Relaxed point defects in Cu3GaS4 (Pmn21)

Each is one defect in a periodic cell, named by the atoms that it adds and removes. Nearby atoms may have rearranged, and its site needn't be the most stable one. Unless it was free, the lattice is the bulk crystal's, which may come from another functional.

One Cu vacancy (Cu23Ga8S32), relaxed in r2SCAN:
63
Lattice="7.3256 6.355 -6.17 7.3256 6.355 6.17 14.6511 0 -24.6799" pbc="T T T"
S 16.464 2.118 -25.495
S 18.306 5.245 -25.481
S 23.781 8.476 -25.514
Cu 22.013 7.406 -24.677
S 14.659 1.124 -22.395
S 16.524 4.232 -22.395
S 21.981 7.45 -22.407
Cu 18.293 5.302 -21.56
Cu 20.15 8.468 -21.566
Cu 23.817 8.469 -21.569
S 12.83 2.115 -19.298
S 14.657 5.291 -19.302
S 18.319 5.267 -19.298
S 20.18 8.481 -19.307
Cu 16.482 4.191 -18.51
Ga 18.324 7.413 -18.496
Cu 21.992 7.4 -18.442
Cu 23.807 10.565 -18.441
S 10.985 1.056 -16.193
S 12.784 4.228 -16.226
S 16.504 4.224 -16.235
S 18.317 7.42 -16.192
Ga 14.646 5.297 -15.43
Cu 18.308 5.309 -15.401
Cu 16.475 8.467 -15.392
Cu 20.167 8.466 -15.392
Ga 22.022 11.641 -15.445
S 9.142 2.128 -13.135
S 10.995 5.263 -13.147
S 14.661 5.286 -13.13
S 16.457 8.479 -13.131
Cu 12.826 4.241 -12.31
Cu 14.639 7.385 -12.313
Ga 18.304 7.393 -12.327
Cu 20.153 10.592 -12.32
S 7.314 1.096 -10.058
S 9.181 4.227 -10.057
S 12.806 4.233 -10.053
S 14.65 7.459 -10.061
Cu 10.996 5.318 -9.231
Cu 12.815 8.476 -9.226
Cu 16.48 8.484 -9.229
S 5.513 2.118 -6.977
S 7.327 5.301 -6.952
S 10.99 5.258 -6.979
S 12.844 8.477 -6.971
Cu 16.479 10.606 -6.153
Cu 9.157 4.241 -6.137
Ga 10.997 7.4 -6.127
Cu 14.654 7.39 -6.147
S 3.669 1.059 -3.872
S 5.476 4.231 -3.884
S 9.176 4.241 -3.879
S 10.94 7.434 -3.871
Ga 7.321 5.364 -3.106
Cu 10.985 5.358 -3.072
Cu 12.767 8.449 -3.082
S 7.32 5.296 -0.791
Cu 5.5 4.234 0.032
Ga 10.943 7.433 -0.018
Cu 12.828 10.579 0.026
S 5.472 4.229 2.291
Ga 7.329 5.303 3.086
